Relaxed surfaces of Sc2FeGa8 (P4/mmm)

Miller indices refer to the conventional cell with roughly a = 4.1 Å, c = 10.8 Å. A slab's termination, or an adsorbate's site, needn't be the most stable one. Unless it was free, the lattice is the bulk crystal's, which may come from another functional.

A (001) slab (2 Fe, 16 Ga and 4 Sc atoms), relaxed in r2SCAN with the first 8 atoms held:
22
Lattice="5.7884 0 0 0 5.7884 0 0 0 23.6726" pbc="T T F"
Ga 1.447 1.447 10.101
Ga 4.341 1.447 10.101
Ga 1.447 4.341 10.101
Ga 4.341 4.341 10.101
Sc 0 0 12.122
Ga 2.894 0 12.094
Ga 0 2.894 12.094
Sc 2.894 2.894 12.122
Ga 1.447 1.447 7.442
Ga 4.341 1.447 7.442
Ga 1.447 4.341 7.442
Ga 4.341 4.341 7.442
Fe 0 0 8.737
Fe 2.894 2.894 8.737
Ga 1.447 1.447 14.194
Ga 4.341 1.447 14.194
Ga 1.447 4.341 14.194
Ga 4.341 4.341 14.194
Sc 0 0 16.143
Sc 2.894 2.894 16.143
Ga 2.894 0 16.2
Ga 0 2.894 16.2

A (001) slab (2 Fe, 16 Ga and 4 Sc atoms), relaxed in r2SCAN with the first 6 atoms held:
22
Lattice="5.7884 0 0 0 5.7884 0 0 0 23.6297" pbc="T T F"
Fe 0 0 10.797
Fe 2.894 2.894 10.797
Ga 1.447 1.447 12.122
Ga 4.341 1.447 12.122
Ga 1.447 4.341 12.122
Ga 4.341 4.341 12.122
Sc 0 0 7.524
Ga 2.894 0 7.504
Ga 0 2.894 7.504
Sc 2.894 2.894 7.524
Ga 1.447 1.447 9.455
Ga 4.341 1.447 9.455
Ga 1.447 4.341 9.455
Ga 4.341 4.341 9.455
Sc 0 0 14.1
Sc 2.894 2.894 14.1
Ga 2.894 0 14.179
Ga 0 2.894 14.179
Ga 1.447 1.447 16.291
Ga 4.341 1.447 16.291
Ga 1.447 4.341 16.291
Ga 4.341 4.341 16.291

A (112) slab (6 Fe, 48 Ga and 12 Sc atoms, net moment 0.8 μB), relaxed in r2SCAN with the first 25 atoms held:
66
Lattice="5.7884 0 0 0 12.2233 0 0 0 29.5477" pbc="T T F"
Fe 2.894 8.112 11.901
Ga 1.447 6.259 12.548
Ga 4.341 6.259 12.548
Sc 0 3.793 12.866
Ga 2.894 3.818 12.879
Ga 1.447 1.315 13.176
Ga 4.341 1.315 13.176
Ga 0 11.035 13.473
Sc 2.894 11.059 13.486
Ga 1.447 8.594 13.804
Ga 4.341 8.594 13.804
Fe 0 6.741 14.45
Ga 1.447 4.889 15.097
Ga 4.341 4.889 15.097
Ga 0 2.448 15.428
Sc 2.894 2.423 15.415
Ga 1.447 12.168 15.725
Ga 4.341 12.168 15.725
Sc 0 9.689 16.035
Ga 2.894 9.664 16.022
Ga 1.447 7.223 16.353
Ga 4.341 7.223 16.353
Fe 2.894 5.371 17
Ga 1.447 3.518 17.646
Ga 4.341 3.518 17.646
Ga 2.894 6.454 7.496
Ga 1.589 8.866 7.475
Ga 4.199 8.866 7.475
Ga 1.394 3.991 7.882
Ga 4.395 3.991 7.882
Sc 0 6.493 7.856
Ga 0 1.566 8.146
Sc 2.894 1.618 8.47
Ga 1.493 11.423 8.493
Ga 4.295 11.423 8.493
Fe 0 9.585 9.201
Ga 1.479 7.66 9.949
Ga 4.309 7.66 9.949
Ga 0 5.13 10.283
Sc 2.894 5.186 10.368
Ga 1.397 2.697 10.557
Ga 4.391 2.697 10.557
Ga 2.894 0.178 10.901
Sc 0 0.204 10.989
Ga 1.458 9.987 11.182
Ga 4.33 9.987 11.182
Sc 0 1.063 17.939
Ga 2.894 1.098 17.995
Ga 1.408 10.779 18.327
Ga 4.38 10.779 18.327
Sc 2.894 8.307 18.527
Ga 0 8.364 18.604
Ga 1.495 5.837 18.96
Ga 4.294 5.837 18.96
Fe 0 3.955 19.612
Ga 1.386 2.047 20.312
Ga 4.402 2.047 20.312
Sc 2.894 11.886 20.43
Ga 0 11.841 20.702
Sc 0 7.013 21.026
Ga 1.425 9.489 21.034
Ga 4.364 9.489 21.034
Ga 2.894 7.014 21.359
Ga 1.451 4.669 21.56
Ga 4.338 4.669 21.56
Fe 2.894 2.766 22.09

A (101) slab (6 Fe, 48 Ga and 12 Sc atoms), relaxed in r2SCAN:
66
Lattice="8.186 0 0 4.093 11.5177 0 0 0 26.3775" pbc="T T F"
Ga 2.047 3.612 7.58
Ga 7.567 10.45 7.852
Ga 4.716 10.451 7.851
Sc 3.976 5.567 8.264
Sc 8.305 5.566 8.264
Ga 2.048 1.062 8.466
Ga 10.233 7.556 8.464
Ga 6.14 7.359 8.643
Ga 6.139 1.174 8.888
Ga 4.119 2.786 9.052
Ga 8.16 2.787 9.054
Fe 4.105 8.615 9.268
Fe 8.175 8.614 9.269
Ga 10.232 10.026 9.382
Ga 6.14 4.632 9.893
Ga 2.047 4.83 10.14
Ga 6.141 9.707 10.119
Sc 4.075 0.218 10.581
Sc 8.204 0.218 10.58
Ga 4.067 6.649 10.789
Ga 8.215 6.649 10.789
Ga 2.047 2.216 10.984
Ga 6.14 2.075 11.449
Ga 3.98 9.096 11.698
Ga 8.301 9.096 11.698
Sc 4.106 4.034 11.994
Sc 8.173 4.033 11.995
Ga 10.234 10.915 12.41
Ga 6.14 11.077 12.495
Ga 6.139 5.953 12.593
Ga 10.232 5.877 12.822
Ga 4.054 1.396 13.189
Ga 8.225 1.395 13.188
Fe 4.093 7.154 13.189
Fe 8.186 7.154 13.189
Ga 6.14 8.431 13.556
Ga 10.233 8.355 13.785
Ga 2.046 3.231 13.882
Ga 6.138 3.393 13.967
Sc 4.08 10.275 14.384
Sc 8.199 10.275 14.383
Ga 4.206 5.213 14.679
Ga 8.071 5.213 14.679
Ga 6.139 0.716 14.929
Ga 2.046 0.575 15.394
Ga 4.119 7.659 15.589
Ga 8.157 7.659 15.589
Sc 4.075 2.572 15.798
Sc 8.204 2.572 15.796
Ga 6.139 9.479 16.237
Ga 2.045 4.602 16.258
Ga 10.232 9.676 16.484
Ga 6.14 4.283 16.996
Fe 4.081 5.694 17.11
Fe 8.197 5.695 17.109
Ga 4.119 0.004 17.324
Ga 8.16 0.004 17.326
Ga 6.14 1.617 17.489
Ga 10.232 6.949 17.735
Ga 2.045 1.728 17.911
Ga 6.139 6.753 17.913
Sc 4.21 8.742 18.114
Sc 8.067 8.742 18.114
Ga 3.47 3.857 18.526
Ga 8.805 3.858 18.525
Ga 6.139 10.696 18.797

A (100) slab (6 Fe, 48 Ga and 12 Sc atoms), relaxed in r2SCAN with the first 22 atoms held:
66
Lattice="8.186 0 0 0 10.7659 0 0 0 25.1325" pbc="T T F"
Ga 0 1.325 11.543
Ga 4.093 1.325 11.543
Ga 2.046 3.319 11.543
Ga 6.139 3.319 11.543
Ga 0 5.383 11.543
Ga 4.093 5.383 11.543
Ga 2.046 7.447 11.543
Ga 6.139 7.447 11.543
Ga 0 9.44 11.543
Ga 4.093 9.44 11.543
Fe 0 0 13.589
Fe 4.093 0 13.589
Ga 2.046 1.325 13.589
Ga 6.139 1.325 13.589
Sc 0 3.347 13.589
Sc 4.093 3.347 13.589
Ga 2.046 5.383 13.589
Ga 6.139 5.383 13.589
Sc 0 7.419 13.589
Sc 4.093 7.419 13.589
Ga 2.046 9.44 13.589
Ga 6.139 9.44 13.589
Ga 0 1.376 7.316
Ga 4.093 1.376 7.316
Ga 2.046 3.311 7.321
Ga 6.139 3.311 7.321
Ga 2.046 7.455 7.321
Ga 6.139 7.455 7.321
Ga 0 9.39 7.316
Ga 4.093 9.39 7.316
Ga 0 5.383 7.372
Ga 4.093 5.383 7.372
Fe 0 0 9.441
Fe 4.093 0 9.441
Ga 2.046 1.35 9.396
Ga 6.139 1.35 9.396
Ga 2.046 5.383 9.418
Ga 6.139 5.383 9.418
Ga 2.046 9.416 9.396
Ga 6.139 9.416 9.396
Sc 0 3.35 9.567
Sc 4.093 3.35 9.567
Sc 0 7.416 9.567
Sc 4.093 7.416 9.567
Ga 0 1.326 15.658
Ga 4.093 1.326 15.658
Ga 2.046 3.347 15.661
Ga 6.139 3.347 15.661
Ga 0 5.383 15.659
Ga 4.093 5.383 15.659
Ga 2.046 7.419 15.661
Ga 6.139 7.419 15.661
Ga 0 9.44 15.658
Ga 4.093 9.44 15.658
Sc 0 3.341 17.634
Sc 4.093 3.341 17.634
Ga 2.046 5.383 17.636
Ga 6.139 5.383 17.636
Sc 0 7.425 17.634
Sc 4.093 7.425 17.634
Fe 0 0 17.738
Fe 4.093 0 17.738
Ga 2.046 1.382 17.83
Ga 6.139 1.382 17.83
Ga 2.046 9.384 17.83
Ga 6.139 9.384 17.83

A (001) slab (4 Fe, 32 Ga and 8 Sc atoms, net moment 0.3 μB), relaxed in r2SCAN:
44
Lattice="5.7884 0 0 0 11.5767 0 0 0 25.6659" pbc="T T F"
Ga 1.269 1.599 7.646
Ga 4.519 1.599 7.646
Ga 1.269 4.189 7.646
Ga 4.519 4.189 7.646
Ga 2.894 5.896 8.906
Ga 2.894 11.469 8.906
Sc 0 5.889 9.497
Sc 2.894 8.683 9.544
Sc 0 11.476 9.497
Sc 2.894 2.894 9.563
Ga 0 8.683 9.651
Ga 0 2.894 9.764
Ga 1.492 1.359 11.476
Ga 4.296 1.359 11.476
Ga 1.492 4.429 11.476
Ga 4.296 4.429 11.476
Ga 1.465 7.24 11.521
Ga 4.323 7.24 11.521
Ga 1.465 10.125 11.521
Ga 4.323 10.125 11.521
Fe 0 0 12.833
Fe 2.894 2.894 12.769
Fe 0 5.788 12.833
Fe 2.894 8.683 12.897
Ga 1.465 1.451 14.145
Ga 4.323 1.451 14.145
Ga 1.465 4.337 14.145
Ga 4.323 4.337 14.145
Ga 1.492 7.148 14.19
Ga 4.296 7.148 14.19
Ga 1.492 10.218 14.19
Ga 4.296 10.218 14.19
Ga 0 8.683 15.902
Ga 0 2.894 16.015
Sc 2.894 2.894 16.122
Sc 2.894 8.683 16.103
Sc 0 0.101 16.169
Sc 0 5.688 16.169
Ga 2.894 0.107 16.76
Ga 2.894 5.681 16.76
Ga 1.269 7.388 18.02
Ga 4.519 7.388 18.02
Ga 1.269 9.978 18.02
Ga 4.519 9.978 18.02
